Relaxed surfaces of Hf2InN (P63/mmc)

Miller indices refer to the conventional cell with roughly a = 3.2 Å, c = 14.8 Å. A slab's termination, or an adsorbate's site, needn't be the most stable one. Unless it was free, the lattice is the bulk crystal's, which may come from another functional.

A (0001) slab with In beyond the crystal's formula (Hf4In3N2), relaxed in r2SCAN:
9
Lattice="3.2322 0 0 -1.6161 2.7992 0 0 0 29.7991" pbc="T T F"
In 1.616 0.933 7.439
Hf 0 1.866 9.949
N 0 0 11.21
Hf 1.616 0.933 12.452
In 0 1.866 14.9
Hf 1.616 0.933 17.347
N 0 0 18.589
Hf 0 1.866 19.85
In 1.616 0.933 22.36
